Relaxed structures: P3221 SiO2(10-10) on Ima2 Ca2Ga2O5(010)

3 cells of SiO2(10-10) on 1 of Ca2Ga2O5(010), with [0001] along [001]; the film is strained by −0.3% and −0.7% in the plane and +0.3% along its normal. The learned potential PET-MAD placed the film on the substrate, for up to three pairs of terminations. DFT then relaxed up to 6 Å on each side of the interface, with the rest of the substrate held and the rest of the film rigid, and the same atoms of each slab alone.

The interface (28 Ca, 28 Ga, 160 O and 45 Si atoms), relaxed in r2SCAN+rVV10:
261
Lattice="5.3456 0 0 0 14.5744 0 0 0 56" pbc="T T F"
O 4.294 7.371 7.6
O 4.292 14.496 7.599
O 0.68 10.931 7.995
O 2.547 2.04 8.273
O 2.545 5.252 8.272
Ca 0.135 1.558 8.476
Ca 0.135 5.734 8.478
Ga 2.343 10.93 8.584
Ga 2.946 0.212 8.776
Ga 2.948 7.081 8.777
Ca 5.263 8.989 8.784
Ca 5.263 12.876 8.781
Ga 2.386 3.646 9.091
O 3.023 9.388 9.142
O 3.023 12.471 9.142
O 0.476 3.645 9.367
O 1.366 0.091 9.851
O 1.368 7.196 9.857
O 4.041 0.398 10.299
O 4.044 6.891 10.299
O 3.253 3.644 10.78
Ga 5.131 3.643 11.093
O 0.219 9.327 11.11
O 0.214 12.536 11.108
Ca 2.695 8.833 11.325
Ca 2.697 13.03 11.324
Ga 0.078 7.297 11.486
Ga 0.078 14.568 11.486
Ca 2.647 1.607 11.684
Ca 2.647 5.682 11.683
O 0.302 2.079 11.893
O 0.3 5.208 11.894
Ga 5.162 10.932 11.884
O 3.288 10.931 12.18
O 1.402 7.5 12.912
O 4.075 7.5 12.859
O 1.402 14.361 12.912
O 4.075 14.361 12.859
O 0.63 10.931 13.591
O 2.922 2.052 13.884
O 2.922 5.235 13.884
Ga 2.505 10.931 13.888
Ca 0.016 1.56 14.13
Ca 0.016 5.727 14.13
Ga 2.751 0 14.278
Ga 2.751 7.287 14.278
Ca 0.016 8.848 14.426
Ca 0.016 13.014 14.426
Ga 2.505 3.644 14.667
O 2.922 9.339 14.671
O 2.922 12.522 14.671
O 0.63 3.644 14.964
O 1.402 0.213 15.644
O 1.402 7.074 15.644
O 4.075 0.213 15.697
O 4.075 7.074 15.697
O 3.303 3.644 16.376
Ga 5.178 3.644 16.674
O 0.249 9.339 16.669
O 0.249 12.522 16.669
Ca 2.688 8.848 16.915
Ca 2.688 13.014 16.915
Ga 0.078 0 17.063
Ga 0.078 7.287 17.063
Ca 2.688 1.56 17.211
Ca 2.688 5.727 17.211
O 0.249 2.052 17.456
O 0.249 5.235 17.456
Ga 5.178 10.931 17.452
O 3.303 10.931 17.75
O 4.075 7.5 18.429
O 4.075 14.361 18.429
O 1.402 7.5 18.482
O 1.402 14.361 18.482
O 0.63 10.931 19.161
O 2.922 2.052 19.454
O 2.922 5.235 19.454
Ga 2.505 10.931 19.459
Ca 0.016 1.56 19.7
Ca 0.016 5.727 19.7
Ga 2.751 0 19.848
Ga 2.751 7.287 19.848
Ca 0.016 8.848 19.996
Ca 0.016 13.014 19.996
Ga 2.505 3.644 20.237
O 2.922 9.339 20.241
O 2.922 12.522 20.241
O 0.63 3.644 20.535
O 1.416 0.141 21.184
O 4.097 0.161 21.198
O 1.397 7.092 21.211
O 4.048 7.128 21.288
O 3.285 3.664 21.94
Ga 5.164 3.668 22.249
O 0.29 9.292 22.276
O 0.275 12.451 22.295
Ca 2.667 8.856 22.489
Ca 2.738 12.994 22.526
Ga 0.093 0.058 22.568
Ga 0.049 7.292 22.638
Ca 2.695 1.54 22.692
Ca 2.648 5.717 22.716
O 0.236 2.017 22.816
O 0.128 5.337 22.904
Ga 5.29 10.869 23.086
O 3.46 10.79 23.541
O 4.088 14.44 23.876
O 1.406 14.407 23.98
O 1.33 7.452 24.128
O 3.965 7.614 24.075
O 0.865 10.849 24.787
O 2.903 2.016 24.872
O 2.908 5.213 24.992
Ca 5.291 1.606 25.098
O 0.519 3.619 25.177
Ca 5.26 5.599 25.189
Ga 2.656 11.142 25.204
Ca 5.337 13.051 25.292
Ga 2.722 0.083 25.402
Ga 2.704 7.035 25.43
Ca 5.275 8.852 25.509
Ga 2.28 3.561 25.586
O 3.081 12.806 25.586
O 3.672 10.373 26.564
O 4.045 0.546 26.723
O 1.294 14.38 26.705
O 4.126 7.023 26.762
O 1.573 7.776 26.751
O 2.299 3.451 27.402
O 0.15 5.047 27.645
O 0.064 12.284 27.645
O 0.364 9.714 27.792
Si 4.572 10.877 27.843
O 5.166 2.553 28.084
Si 4.546 6.273 28.147
Si 0.931 13.655 28.1
Si 4.374 1.151 28.172
Si 0.944 3.706 28.205
Si 1.149 8.346 28.208
O 0.019 0.106 28.923
O 0.161 7.305 28.948
O 3.341 5.763 29.083
O 3.128 1.141 29.194
O 2.278 8.766 29.23
O 3.783 10.876 29.246
O 2.081 13.324 29.194
O 1.426 4.002 29.736
Si 3.041 9.792 30.209
Si 2.808 14.447 30.161
Si 2.74 4.806 30.255
O 3.904 3.831 30.818
O 3.968 13.557 30.845
O 4.103 8.81 30.883
O 2.116 10.512 31.321
O 2.087 0.655 31.369
O 2.215 5.745 31.46
O 5.158 1.8 31.986
O 5.136 6.63 31.998
O 5.148 11.505 32.004
Si 4.545 3.276 32.2
Si 4.572 8.117 32.242
Si 4.556 12.995 32.222
Si 1 0.831 32.524
Si 1 5.69 32.524
Si 1 10.548 32.524
O 0.406 4.21 32.749
O 0.406 9.068 32.749
O 0.406 13.927 32.749
O 3.374 3.243 33.317
O 3.374 8.101 33.317
O 3.374 12.959 33.317
O 1.592 1.376 33.92
O 1.592 6.234 33.92
O 1.592 11.092 33.92
Si 2.779 2.312 34.489
Si 2.779 7.17 34.489
Si 2.779 12.028 34.489
O 3.966 1.376 35.058
O 3.966 6.234 35.058
O 3.966 11.092 35.058
O 2.186 3.244 35.661
O 2.186 8.102 35.661
O 2.186 12.96 35.661
O 5.15 4.209 36.228
O 5.15 9.068 36.228
O 5.15 13.926 36.228
Si 4.558 0.831 36.453
Si 4.558 5.689 36.453
Si 4.558 10.548 36.453
Si 1 3.26 36.759
Si 1 8.119 36.759
Si 1 12.977 36.759
O 0.406 1.781 36.985
O 0.406 6.639 36.985
O 0.406 11.498 36.985
O 3.374 0.814 37.552
O 3.374 5.672 37.552
O 3.374 10.53 37.552
O 1.592 3.805 38.155
O 1.592 8.663 38.155
O 1.592 13.521 38.155
Si 2.779 4.741 38.724
Si 2.779 9.599 38.724
Si 2.779 14.457 38.724
O 3.966 3.805 39.293
O 3.966 8.663 39.293
O 3.966 13.521 39.293
O 2.186 0.815 39.897
O 2.186 5.673 39.897
O 2.186 10.531 39.897
O 5.15 1.78 40.463
O 5.15 6.638 40.463
O 5.15 11.497 40.463
Si 4.558 3.26 40.688
Si 4.558 8.118 40.688
Si 4.558 12.977 40.688
Si 1 0.831 40.994
Si 1 5.69 40.994
Si 1 10.548 40.994
O 0.406 4.21 41.22
O 0.406 9.068 41.22
O 0.406 13.927 41.22
O 3.374 3.243 41.787
O 3.374 8.101 41.787
O 3.374 12.959 41.787
O 1.588 1.377 42.392
O 1.588 6.236 42.392
O 1.588 11.094 42.392
Si 2.767 2.323 42.958
Si 2.767 7.181 42.958
Si 2.767 12.039 42.958
O 3.946 1.399 43.563
O 3.946 6.257 43.563
O 3.946 11.115 43.563
O 2.164 3.268 44.118
O 2.164 8.126 44.118
O 2.164 12.984 44.118
O 5.127 4.224 44.729
O 5.127 9.082 44.729
O 5.127 13.94 44.729
Si 4.551 0.855 44.95
Si 4.551 5.713 44.95
Si 4.551 10.572 44.95
Si 0.993 3.281 45.23
Si 0.993 8.139 45.23
Si 0.993 12.997 45.23
O 0.403 1.803 45.469
O 0.403 6.661 45.469
O 0.403 11.519 45.469
O 3.367 0.794 46.064
O 3.367 5.652 46.064
O 3.367 10.51 46.064
O 1.609 3.824 46.619
O 1.609 8.682 46.619
O 1.609 13.54 46.619
Si 2.942 4.537 47.158
Si 2.942 9.396 47.158
Si 2.942 14.254 47.158
O 3.707 4.156 48.398
O 3.707 9.014 48.398
O 3.707 13.873 48.398

The strained slab of P3221 SiO2(10-10) alone (90 O and 45 Si atoms), relaxed in r2SCAN+rVV10:
135
Lattice="5.3456 0 0 0 14.5744 0 0 0 34.56" pbc="T T F"
O 2.49 3.035 6.695
O 0.271 4.804 6.942
O 2.342 9.71 6.909
O 2.43 12.212 7.003
O 4.888 9.731 7.094
O 0.528 14.471 7.063
Si 3.654 10.94 7.393
O 4.995 12.13 7.432
Si 1.309 3.574 7.499
O 0.601 7.429 7.494
Si 0.973 9.148 7.581
Si 1.059 12.887 7.577
Si 4.973 0.955 7.814
Si 5.224 6.07 7.795
O 0.172 2.412 8.005
O 3.608 0.607 8.543
O 3.974 5.925 8.783
O 1.71 4.426 8.902
O 3.496 10.819 8.999
O 1.545 13.459 9.089
O 1.373 9.152 9.191
Si 2.973 4.977 9.744
Si 2.757 14.335 9.707
Si 2.755 9.716 9.86
O 3.937 3.824 10.336
O 3.817 8.571 10.332
O 3.936 13.477 10.363
O 2.117 0.765 10.833
O 2.247 5.756 10.97
O 2.307 10.548 11.152
O 5.152 1.792 11.496
O 5.157 6.64 11.486
O 5.166 11.49 11.491
Si 4.543 3.266 11.727
Si 4.533 8.127 11.713
Si 4.556 12.952 11.744
Si 0.996 0.828 12.041
Si 0.996 5.686 12.041
Si 0.996 10.544 12.041
O 0.401 4.207 12.266
O 0.401 9.065 12.266
O 0.401 13.923 12.266
O 3.369 3.24 12.834
O 3.369 8.098 12.834
O 3.369 12.956 12.834
O 1.587 1.373 13.437
O 1.587 6.231 13.437
O 1.587 11.089 13.437
Si 2.774 2.309 14.005
Si 2.774 7.167 14.005
Si 2.774 12.025 14.005
O 3.961 1.373 14.575
O 3.961 6.231 14.575
O 3.961 11.089 14.575
O 2.181 3.241 15.178
O 2.181 8.099 15.178
O 2.181 12.957 15.178
O 5.145 4.206 15.745
O 5.145 9.064 15.745
O 5.145 13.922 15.745
Si 4.553 0.828 15.97
Si 4.553 5.686 15.97
Si 4.553 10.544 15.97
Si 0.996 3.257 16.276
Si 0.996 8.115 16.276
Si 0.996 12.974 16.276
O 0.401 1.778 16.502
O 0.401 6.636 16.502
O 0.401 11.494 16.502
O 3.369 0.811 17.069
O 3.369 5.669 17.069
O 3.369 10.527 17.069
O 1.587 3.801 17.672
O 1.587 8.66 17.672
O 1.587 13.518 17.672
Si 2.774 4.738 18.241
Si 2.774 9.596 18.241
Si 2.774 14.454 18.241
O 3.961 3.802 18.81
O 3.961 8.66 18.81
O 3.961 13.518 18.81
O 2.181 0.812 19.413
O 2.181 5.67 19.413
O 2.181 10.528 19.413
O 5.145 1.777 19.981
O 5.145 6.635 19.981
O 5.145 11.493 19.981
Si 4.553 3.257 20.205
Si 4.553 8.115 20.205
Si 4.553 12.973 20.205
Si 0.996 0.828 20.511
Si 0.996 5.686 20.511
Si 0.996 10.544 20.511
O 0.401 4.207 20.737
O 0.401 9.065 20.737
O 0.401 13.923 20.737
O 3.369 3.24 21.304
O 3.369 8.098 21.304
O 3.369 12.956 21.304
O 1.583 1.374 21.91
O 1.583 6.232 21.91
O 1.583 11.09 21.91
Si 2.762 2.319 22.475
Si 2.762 7.178 22.475
Si 2.762 12.036 22.475
O 3.942 1.395 23.08
O 3.942 6.253 23.08
O 3.942 11.112 23.08
O 2.159 3.265 23.635
O 2.159 8.123 23.635
O 2.159 12.981 23.635
O 5.122 4.22 24.246
O 5.122 9.078 24.246
O 5.122 13.937 24.246
Si 4.546 0.852 24.467
Si 4.546 5.71 24.467
Si 4.546 10.568 24.467
Si 0.988 3.277 24.747
Si 0.988 8.135 24.747
Si 0.988 12.993 24.747
O 0.398 1.799 24.986
O 0.398 6.657 24.986
O 0.398 11.515 24.986
O 3.362 0.791 25.581
O 3.362 5.649 25.581
O 3.362 10.507 25.581
O 1.605 3.821 26.137
O 1.605 8.679 26.137
O 1.605 13.537 26.137
Si 2.937 4.534 26.675
Si 2.937 9.392 26.675
Si 2.937 14.25 26.675
O 3.702 4.153 27.915
O 3.702 9.011 27.915
O 3.702 13.869 27.915

The interface (28 Ca, 28 Ga, 160 O and 45 Si atoms), relaxed in r2SCAN+rVV10:
261
Lattice="5.3456 0 0 0 14.5744 0 0 0 56" pbc="T T F"
O 1.135 7.356 7.554
O 1.134 14.507 7.555
O 0.627 10.93 7.956
O 3.067 2.041 8.184
O 3.063 5.251 8.18
Ga 2.344 10.927 8.371
Ca 5.335 1.585 8.486
Ca 5.335 5.705 8.479
Ga 2.546 0.203 8.665
Ga 2.546 7.092 8.665
Ca 5.325 8.951 8.677
Ca 5.324 12.91 8.676
Ga 2.588 3.647 8.916
O 3.025 9.343 8.875
O 3.023 12.51 8.877
O 0.711 3.646 9.263
O 4.104 0.163 9.873
O 4.104 7.12 9.875
O 1.469 0.322 10.19
O 1.469 6.966 10.189
O 3.329 3.645 10.653
Ga 5.196 3.645 10.974
O 0.266 9.338 10.98
O 0.263 12.525 10.98
Ca 2.705 8.831 11.187
Ca 2.707 13.031 11.185
Ga 0.074 7.301 11.396
Ga 0.074 14.561 11.397
Ca 2.735 1.608 11.58
Ca 2.733 5.681 11.58
O 0.163 2.063 11.799
O 0.165 5.223 11.801
Ga 5.187 10.931 11.771
O 3.307 10.931 12.069
O 1.402 7.5 12.812
O 4.075 7.5 12.76
O 1.402 14.361 12.812
O 4.075 14.361 12.76
O 0.63 10.931 13.492
O 2.922 2.052 13.785
O 2.922 5.235 13.785
Ga 2.505 10.931 13.789
Ca 0.016 1.56 14.03
Ca 0.016 5.727 14.03
Ga 2.751 0 14.179
Ga 2.751 7.287 14.179
Ca 0.016 8.848 14.327
Ca 0.016 13.014 14.327
Ga 2.505 3.644 14.568
O 2.922 9.339 14.572
O 2.922 12.522 14.572
O 0.63 3.644 14.865
O 1.402 0.213 15.545
O 1.402 7.074 15.545
O 4.075 0.213 15.597
O 4.075 7.074 15.597
O 3.303 3.644 16.277
Ga 5.178 3.644 16.574
O 0.249 9.339 16.57
O 0.249 12.522 16.57
Ca 2.688 8.848 16.816
Ca 2.688 13.014 16.816
Ga 0.078 0 16.964
Ga 0.078 7.287 16.964
Ca 2.688 1.56 17.112
Ca 2.688 5.727 17.112
O 0.249 2.052 17.357
O 0.249 5.235 17.357
Ga 5.178 10.931 17.353
O 3.303 10.931 17.65
O 4.075 7.5 18.33
O 4.075 14.361 18.33
O 1.402 7.5 18.383
O 1.402 14.361 18.383
O 0.63 10.931 19.062
O 2.922 2.052 19.355
O 2.922 5.235 19.355
Ga 2.505 10.931 19.36
Ca 0.016 1.56 19.601
Ca 0.016 5.727 19.601
Ga 2.751 0 19.749
Ga 2.751 7.287 19.749
Ca 0.016 8.848 19.897
Ca 0.016 13.014 19.897
Ga 2.505 3.644 20.138
O 2.922 9.339 20.142
O 2.922 12.522 20.142
O 0.63 3.644 20.435
O 1.33 7.002 21.007
O 4.183 0.192 21.06
O 1.535 0.34 21.257
O 3.992 7.082 21.258
O 3.297 3.609 21.841
Ga 5.154 3.587 22.093
O 0.245 9.377 22.079
O 0.435 12.693 22.346
Ca 2.677 9.081 22.412
Ga 0.087 0.228 22.466
Ga 0.054 7.08 22.475
Ca 2.779 13.111 22.456
Ca 2.598 5.694 22.646
O 0.264 5.156 22.837
Ga 5.27 10.975 22.819
O 0.358 2.137 23.034
Ca 2.706 1.726 23.093
O 3.474 11.109 23.092
O 1.403 7.604 23.634
O 4.16 0.046 23.834
O 4.162 6.908 24.145
O 1.508 0.174 24.469
O 0.829 10.856 24.573
O 3.164 9.118 24.84
Ca 5.295 12.908 24.834
O 3.649 3.1 24.921
O 2.021 5.474 24.984
Ca 5.326 8.822 24.997
Ca 5.168 5.139 25.09
Ga 2.546 7.33 25.082
Ca 5.181 1.54 25.342
Ga 2.583 10.768 25.323
O 3.236 12.47 25.402
Ga 2.477 14.033 25.839
Ga 2.595 4.082 25.987
O 1.365 7.829 26.505
O 1 3.387 26.648
O 0.98 13.442 26.79
O 3.529 0.484 26.934
O 3.626 5.16 27.055
O 2.88 10.389 27.172
O 0.034 11.184 27.741
O 0.239 1.372 28.005
Si 0.77 7.733 27.988
O 4.81 8.711 28.089
Si 4.115 10.219 28.147
Si 0.633 12.627 28.133
Si 0.692 2.913 28.182
O 0.32 6.176 28.153
Si 4.309 0.398 28.356
Si 4.37 5.27 28.469
O 4.79 13.509 28.821
O 4.874 3.78 28.881
O 2.005 2.988 29.104
O 1.906 12.565 29.119
O 1.836 7.955 29.192
O 3.564 0.989 29.648
O 3.516 5.912 29.656
O 3.68 10.621 29.676
Si 2.493 1.992 30.287
Si 2.421 6.915 30.287
Si 2.537 11.61 30.263
O 1.271 1.106 30.865
O 1.259 5.959 30.878
O 1.32 10.73 30.865
O 3.127 12.566 31.433
O 3.109 2.899 31.458
O 3.098 7.775 31.465
O 0.133 3.873 32.04
O 0.134 8.722 32.043
O 0.129 13.595 32.04
Si 0.72 0.499 32.259
Si 0.717 5.359 32.266
Si 0.721 10.209 32.258
Si 4.278 2.922 32.566
Si 4.278 7.78 32.566
Si 4.278 12.639 32.566
O 4.872 1.443 32.791
O 4.872 6.301 32.791
O 4.872 11.159 32.791
O 1.905 0.476 33.359
O 1.905 5.334 33.359
O 1.905 10.192 33.359
O 3.687 3.466 33.962
O 3.687 8.325 33.962
O 3.687 13.183 33.962
Si 2.499 4.403 34.53
Si 2.499 9.261 34.53
Si 2.499 14.119 34.53
O 1.312 3.467 35.1
O 1.312 8.325 35.1
O 1.312 13.183 35.1
O 3.092 0.477 35.703
O 3.092 5.335 35.703
O 3.092 10.193 35.703
O 0.128 1.442 36.27
O 0.128 6.3 36.27
O 0.128 11.158 36.27
Si 0.721 2.922 36.495
Si 0.721 7.78 36.495
Si 0.721 12.638 36.495
Si 4.278 0.493 36.801
Si 4.278 5.351 36.801
Si 4.278 10.209 36.801
O 4.872 3.872 37.027
O 4.872 8.73 37.027
O 4.872 13.588 37.027
O 1.905 2.905 37.594
O 1.905 7.763 37.594
O 1.905 12.621 37.594
O 3.687 1.038 38.197
O 3.687 5.896 38.197
O 3.687 10.754 38.197
Si 2.499 1.974 38.766
Si 2.499 6.832 38.766
Si 2.499 11.69 38.766
O 1.312 1.038 39.335
O 1.312 5.896 39.335
O 1.312 10.754 39.335
O 3.092 2.906 39.938
O 3.092 7.764 39.938
O 3.092 12.622 39.938
O 0.128 3.871 40.505
O 0.128 8.729 40.505
O 0.128 13.587 40.505
Si 0.721 0.493 40.73
Si 0.721 5.351 40.73
Si 0.721 10.209 40.73
Si 4.278 2.922 41.036
Si 4.278 7.78 41.036
Si 4.278 12.639 41.036
O 4.872 1.443 41.262
O 4.872 6.301 41.262
O 4.872 11.159 41.262
O 1.905 0.476 41.829
O 1.905 5.334 41.829
O 1.905 10.192 41.829
O 3.691 3.468 42.434
O 3.691 8.326 42.434
O 3.691 13.184 42.434
Si 2.511 4.413 43
Si 2.511 9.272 43
Si 2.511 14.13 43
O 1.332 3.489 43.605
O 1.332 8.347 43.605
O 1.332 13.206 43.605
O 3.115 0.501 44.16
O 3.115 5.359 44.16
O 3.115 10.217 44.16
O 0.151 1.456 44.771
O 0.151 6.314 44.771
O 0.151 11.172 44.771
Si 0.727 2.946 44.992
Si 0.727 7.804 44.992
Si 0.727 12.662 44.992
Si 4.286 0.513 45.271
Si 4.286 5.371 45.271
Si 4.286 10.229 45.271
O 4.876 3.893 45.511
O 4.876 8.751 45.511
O 4.876 13.61 45.511
O 1.911 2.885 46.106
O 1.911 7.743 46.106
O 1.911 12.601 46.106
O 3.669 1.057 46.661
O 3.669 5.915 46.661
O 3.669 10.773 46.661
Si 2.337 1.77 47.2
Si 2.337 6.628 47.2
Si 2.337 11.486 47.2
O 1.571 1.389 48.44
O 1.571 6.247 48.44
O 1.571 11.105 48.44

The interface (28 Ca, 28 Ga, 160 O and 45 Si atoms), relaxed in r2SCAN+rVV10:
261
Lattice="5.3456 0 0 0 14.5744 0 0 0 56" pbc="T T F"
O 4.321 14.499 7.534
O 0.966 7.349 7.6
O 0.661 10.903 7.921
O 2.605 2.127 8.148
O 2.974 5.313 8.235
Ca 0.232 1.568 8.387
Ga 2.335 10.752 8.422
Ca 5.219 5.728 8.565
Ga 3.002 0.343 8.675
Ga 2.431 7.142 8.678
Ca 5.245 8.951 8.713
Ca 5.266 12.844 8.716
O 2.944 9.092 8.817
Ga 2.473 3.733 8.995
O 3.184 12.1 9.167
O 0.593 3.687 9.307
O 1.438 0.03 9.653
O 4.076 7.094 10.028
O 4.079 0.369 10.226
O 1.45 6.929 10.247
O 3.296 3.6 10.69
Ga 5.17 3.606 11.025
O 0.281 9.372 10.994
O 0.256 12.562 11.062
Ca 2.694 8.796 11.249
Ca 2.703 12.98 11.189
Ga 0.06 7.274 11.442
Ga 0.077 14.538 11.459
Ca 2.679 1.587 11.637
Ca 2.76 5.681 11.624
O 0.342 2.029 11.796
Ga 5.182 10.939 11.819
O 0.127 5.17 11.884
O 3.311 10.913 12.132
O 4.075 7.5 12.809
O 4.075 14.361 12.809
O 1.402 7.5 12.862
O 1.402 14.361 12.862
O 0.63 10.931 13.541
O 2.922 2.052 13.835
O 2.922 5.235 13.835
Ga 2.505 10.931 13.839
Ca 0.016 1.56 14.08
Ca 0.016 5.727 14.08
Ga 2.751 0 14.228
Ga 2.751 7.287 14.228
Ca 0.016 8.848 14.376
Ca 0.016 13.014 14.376
Ga 2.505 3.644 14.617
O 2.922 9.339 14.622
O 2.922 12.522 14.622
O 0.63 3.644 14.915
O 1.402 0.213 15.594
O 4.075 0.213 15.647
O 1.402 7.074 15.594
O 4.075 7.074 15.647
O 3.303 3.644 16.326
Ga 5.178 3.644 16.624
O 0.249 9.339 16.62
O 0.249 12.522 16.62
Ca 2.688 8.848 16.865
Ca 2.688 13.014 16.865
Ga 0.078 0 17.013
Ga 0.078 7.287 17.013
Ca 2.688 1.56 17.161
Ca 2.688 5.727 17.161
O 0.249 2.052 17.407
O 0.249 5.235 17.407
Ga 5.178 10.931 17.402
O 3.303 10.931 17.7
O 1.402 7.5 18.432
O 4.075 7.5 18.379
O 1.402 14.361 18.432
O 4.075 14.361 18.379
O 0.63 10.931 19.111
O 2.922 2.052 19.405
O 2.922 5.235 19.405
Ga 2.505 10.931 19.409
Ca 0.016 1.56 19.65
Ca 0.016 5.727 19.65
Ga 2.751 0 19.798
Ga 2.751 7.287 19.798
Ca 0.016 8.848 19.946
Ca 0.016 13.014 19.946
Ga 2.505 3.644 20.188
O 2.922 9.339 20.192
O 2.922 12.522 20.192
O 0.63 3.644 20.485
O 1.38 0.204 21.12
O 4.084 7.065 21.153
O 1.394 7.151 21.165
O 4.039 0.201 21.322
O 3.326 3.638 21.842
Ga 5.168 3.554 22.199
O 0.283 9.469 22.231
O 0.291 12.632 22.171
Ga 0.039 7.113 22.537
Ca 2.628 8.951 22.452
Ca 2.692 13.069 22.466
Ca 2.616 1.646 22.567
Ca 2.642 5.675 22.556
Ga 0.102 14.572 22.684
O 0.25 5.179 22.831
O 0.311 1.966 22.902
Ga 5.184 11.075 22.961
O 3.348 11.085 23.476
O 4.062 7.654 23.778
O 1.645 -0.001 24.02
O 1.263 7.177 24.018
O 4.281 14.043 24.243
O 3.259 5.29 24.63
O 0.632 11.13 24.614
O 3.545 2.205 24.656
Ga 2.795 7.192 25.063
Ga 2.387 10.798 25.062
Ga 3.04 0.463 25.195
Ca 0.099 5.419 25.191
Ca 0.075 8.913 25.156
O 2.405 9.055 25.301
Ca 0.309 1.626 25.362
O 1.159 3.603 25.449
Ga 2.924 3.728 25.557
Ca 4.828 12.42 26.061
O 2.515 11.894 26.548
O 2.24 1.161 26.692
O 2.944 6.801 26.83
O 4.151 4.097 26.921
O 4.688 10.119 26.927
O 4.786 14.53 27.005
O 0.612 7.878 27.454
O 0.938 5.388 27.853
Si 1.778 6.791 27.918
O 0.723 2.748 28.079
Si 5.25 4.138 28.088
Si 0.047 9.307 28.097
Si 1.919 11.605 28.063
Si 1.918 1.674 28.183
O 0.595 12.562 28.156
Si 0.072 14.113 28.423
O 1.428 10.121 28.456
O 1.331 0.389 28.93
O 3.098 2.291 29.074
O 3.039 12.035 29.11
O 2.458 7.089 29.351
O 4.507 8.893 29.392
O 4.601 4.309 29.578
O 4.464 14.086 29.721
Si 3.394 8.072 30.25
Si 3.524 3.304 30.262
Si 3.469 12.984 30.333
O 2.298 4.17 30.867
O 2.367 9.117 30.914
O 2.243 13.768 30.974
O 4.135 7.224 31.421
O 4.146 12.044 31.445
O 4.135 2.398 31.451
O 1.133 1.38 32.056
O 1.132 6.234 32.066
O 1.135 11.102 32.068
Si 1.725 4.749 32.269
Si 1.724 9.623 32.288
Si 1.709 14.47 32.301
Si 5.277 2.333 32.587
Si 5.277 7.191 32.587
Si 5.277 12.049 32.587
O 0.526 3.812 32.812
O 0.526 8.67 32.812
O 0.526 13.528 32.812
O 2.904 4.779 33.38
O 2.904 9.637 33.38
O 2.904 14.495 33.38
O 4.686 1.788 33.983
O 4.686 6.647 33.983
O 4.686 11.505 33.983
Si 3.498 0.852 34.551
Si 3.498 5.71 34.551
Si 3.498 10.568 34.551
O 2.311 1.788 35.121
O 2.311 6.646 35.121
O 2.311 11.504 35.121
O 4.091 4.778 35.724
O 4.091 9.636 35.724
O 4.091 14.494 35.724
O 1.127 3.813 36.291
O 1.127 8.671 36.291
O 1.127 13.529 36.291
Si 1.72 2.333 36.516
Si 1.72 7.191 36.516
Si 1.72 12.049 36.516
Si 5.277 4.762 36.822
Si 5.277 9.62 36.822
Si 5.277 14.478 36.822
O 0.526 1.383 37.047
O 0.526 6.241 37.047
O 0.526 11.099 37.047
O 2.904 2.35 37.615
O 2.904 7.208 37.615
O 2.904 12.066 37.615
O 4.686 4.218 38.218
O 4.686 9.076 38.218
O 4.686 13.934 38.218
Si 3.498 3.281 38.786
Si 3.498 8.139 38.786
Si 3.498 12.997 38.786
O 2.311 4.217 39.356
O 2.311 9.075 39.356
O 2.311 13.933 39.356
O 4.091 2.349 39.959
O 4.091 7.207 39.959
O 4.091 12.065 39.959
O 1.127 1.384 40.526
O 1.127 6.242 40.526
O 1.127 11.1 40.526
Si 1.72 4.762 40.751
Si 1.72 9.62 40.751
Si 1.72 14.478 40.751
Si 5.277 2.333 41.057
Si 5.277 7.191 41.057
Si 5.277 12.049 41.057
O 0.526 3.812 41.283
O 0.526 8.67 41.283
O 0.526 13.528 41.283
O 2.904 4.779 41.85
O 2.904 9.637 41.85
O 2.904 14.495 41.85
O 4.69 1.787 42.455
O 4.69 6.645 42.455
O 4.69 11.503 42.455
Si 3.511 0.842 43.021
Si 3.511 5.7 43.021
Si 3.511 10.558 43.021
O 2.331 1.766 43.626
O 2.331 6.624 43.626
O 2.331 11.482 43.626
O 4.114 4.754 44.181
O 4.114 9.612 44.181
O 4.114 14.471 44.181
O 1.15 3.799 44.792
O 1.15 8.657 44.792
O 1.15 13.515 44.792
Si 1.727 2.309 45.013
Si 1.727 7.167 45.013
Si 1.727 12.025 45.013
Si 5.285 4.742 45.292
Si 5.285 9.6 45.292
Si 5.285 14.458 45.292
O 0.529 1.362 45.532
O 0.529 6.22 45.532
O 0.529 11.078 45.532
O 2.91 2.37 46.127
O 2.91 7.228 46.127
O 2.91 12.086 46.127
O 4.668 4.198 46.682
O 4.668 9.056 46.682
O 4.668 13.915 46.682
Si 3.336 3.485 47.221
Si 3.336 8.343 47.221
Si 3.336 13.201 47.221
O 2.571 3.866 48.461
O 2.571 8.724 48.461
O 2.571 13.582 48.461
